Relaxed crystal structures

AlP (F-43m), relaxed in LAK:
{"group": "F-43m", "cell": {"a": 5.499}, "sites": [["Al", "4a", 0, 0, 0], ["P", "4c", 0.25, 0.25, 0.25]]}

ZnSi3P2 (I-4m2), relaxed in LAK:
{"group": "I-4m2", "cell": {"a": 3.798, "c": 16.498}, "sites": [["Zn", "2a", 0, 0, 0], ["P", "4f", 0, 0.5, 0.0868], ["Si", "4e", 0, 0, 0.3334], ["Si", "2d", 0, 0.5, 0.75]]}

ZnSiP2 (P-4m2), relaxed in LAK:
{"group": "P-4m2", "cell": {"a": 3.744, "c": 5.536}, "sites": [["Zn", "1a", 0, 0, 0], ["Si", "1c", 0.5, 0.5, 0.5], ["P", "2g", 0, 0.5, 0.2618]]}

Zn3Si5P6 (R3), relaxed in LAK:
{"group": "R3", "cell": {"a": 10.097, "c": 9.343}, "sites": [["Si", "3a", 0, 0, 0], ["Si", "3a", 0, 0, 0.2537], ["Si", "9b", 0.2498, 0.198, 0.3275], ["Zn", "9b", 0.7588, 0.8078, 0.6573], ["P", "9b", 0.2454, 0.1967, 0.5698], ["P", "9b", 0.7691, 0.8221, 0.9138]]}

ZnSi3P2 (I-4), relaxed in LAK:
{"group": "I-4", "cell": {"a": 8.582, "c": 16.165}, "sites": [["Zn", "2d", 0, 0.5, 0.75], ["Zn", "8g", 0.6085, 0.2951, 0.0845], ["Si", "2a", 0, 0, 0], ["Si", "8g", 0.6978, 0.1103, 0.8346], ["Si", "8g", 0.204, 0.0957, 0.083], ["Si", "8g", 0.5931, 0.3107, 0.7476], ["Si", "4f", 0, 0.5, 0.0793], ["P", "4e", 0, 0, 0.3317], ["P", "8g", 0.4004, 0.1898, 0.0026], ["P", "8g", 0.2886, 0.9059, 0.1683]]}

ZnP4 (P21/c), relaxed in LAK:
{"group": "P2_1/c", "cell": {"a": 5.114, "b": 5.094, "c": 7.534, "beta": 101.52}, "sites": [["Zn", "2a", 0, 0, 0], ["P", "4e", 0.7543, 0.7864, 0.2576], ["P", "4e", 0.6011, 0.1048, 0.4018]]}

Zn3Si7P6 (I-43m), relaxed in LAK:
{"group": "I-43m", "cell": {"a": 10.813}, "sites": [["Zn", "12d", 0.25, 0.5, 0], ["Si", "12e", 0.2486, 0, 0], ["Si", "8c", 0.1294, 0.1294, 0.1294], ["Si", "8c", 0.2603, 0.2603, 0.2603], ["P", "24g", 0.3785, 0.3785, 0.1325]]}

Zn3Si7P6 (P-42m), relaxed in LAK:
{"group": "P-42m", "cell": {"a": 10.793, "c": 5.42}, "sites": [["Zn", "2e", 0.5, 0, 0], ["Zn", "4k", 0.2479, 0, 0.5], ["Si", "1a", 0, 0, 0], ["Si", "1d", 0.5, 0.5, 0], ["Si", "4n", 0.2496, 0.2496, 0.9779], ["Si", "4j", 0.2503, 0.5, 0.5], ["Si", "4n", 0.3727, 0.3727, 0.2471], ["P", "4n", 0.1249, 0.1249, 0.2257], ["P", "8o", 0.3763, 0.1298, 0.7417]]}

Zn3Al2Si3P8 (I-43m), relaxed in LAK:
{"group": "I-43m", "cell": {"a": 10.847}, "sites": [["Zn", "12d", 0.25, 0.5, 0], ["Si", "12e", 0.2496, 0, 0], ["P", "8c", 0.1239, 0.1239, 0.1239], ["Al", "8c", 0.2601, 0.2601, 0.2601], ["P", "24g", 0.3818, 0.3818, 0.1322]]}

ZnSi3P2 (C2), relaxed in LAK:
{"group": "C2", "cell": {"a": 10.8, "b": 10.803, "c": 8.597, "beta": 108.27}, "sites": [["P", "4c", 0.2547, 0, 0.0024], ["P", "2a", 0, 0.2544, 0], ["P", "2a", 0, 0.7452, 0], ["Zn", "4c", 0.1698, 0.1279, 0.1745], ["Zn", "4c", 0.9151, 0.8727, 0.1723], ["Si", "4c", 0.4174, 0.8774, 0.1566], ["Si", "4c", 0.1616, 0.6215, 0.1548], ["P", "4c", 0.0835, 0.001, 0.3395], ["P", "4c", 0.3356, 0.251, 0.3482], ["Si", "4c", 0.3307, 0.7495, 0.3216], ["Si", "4c", 0.5835, -0.0002, 0.3316], ["Si", "2b", 0, 0.1206, 0.5], ["Si", "2b", 0, 0.6307, 0.5], ["Si", "4c", 0.2436, 0.8756, 0.494]]}

ZnSi3P2 (C2), relaxed in LAK:
{"group": "C2", "cell": {"a": 10.816, "b": 10.89, "c": 16.147, "beta": 90.02}, "sites": [["P", "2a", 0, 0.99, 0], ["P", "2a", 0, 0.4963, 0], ["P", "4c", 0.2473, 0.2594, -0.0054], ["Zn", "4c", 0.1252, 0.128, 0.0801], ["Zn", "4c", 0.1248, 0.625, 0.0837], ["Si", "4c", 0.3707, 0.3717, 0.0799], ["Si", "4c", 0.8792, 0.3807, 0.083], ["P", "4c", -0.0035, 0.2559, 0.1641], ["P", "4c", 0.7574, 0.5022, 0.1632], ["P", "4c", 0.255, 0.495, 0.1638], ["P", "4c", 0.9909, 0.7521, 0.163], ["Zn", "4c", 0.8752, 0.1257, 0.252], ["Zn", "4c", 0.6246, 0.3772, 0.249], ["Si", "4c", 0.1257, 0.3756, 0.2407], ["Si", "4c", 0.8747, 0.6267, 0.2426], ["P", "4c", 0.0012, 0.0018, 0.3368], ["P", "4c", 0.7484, 0.2507, 0.336], ["Si", "4c", 0.2472, 0.2486, 0.3281], ["Si", "4c", 0.0031, 0.5036, 0.3274], ["Si", "4c", 0.1224, 0.1234, 0.4165], ["Si", "4c", 0.8766, 0.8777, 0.4142], ["Si", "4c", 0.8734, 0.3745, 0.4138], ["Si", "4c", 0.6276, 0.1289, 0.4161], ["Si", "2b", 0, 0.2521, 0.5], ["Si", "2b", 0, 0.7514, 0.5], ["Si", "4c", 0.2496, 0.5004, 0.5]]}
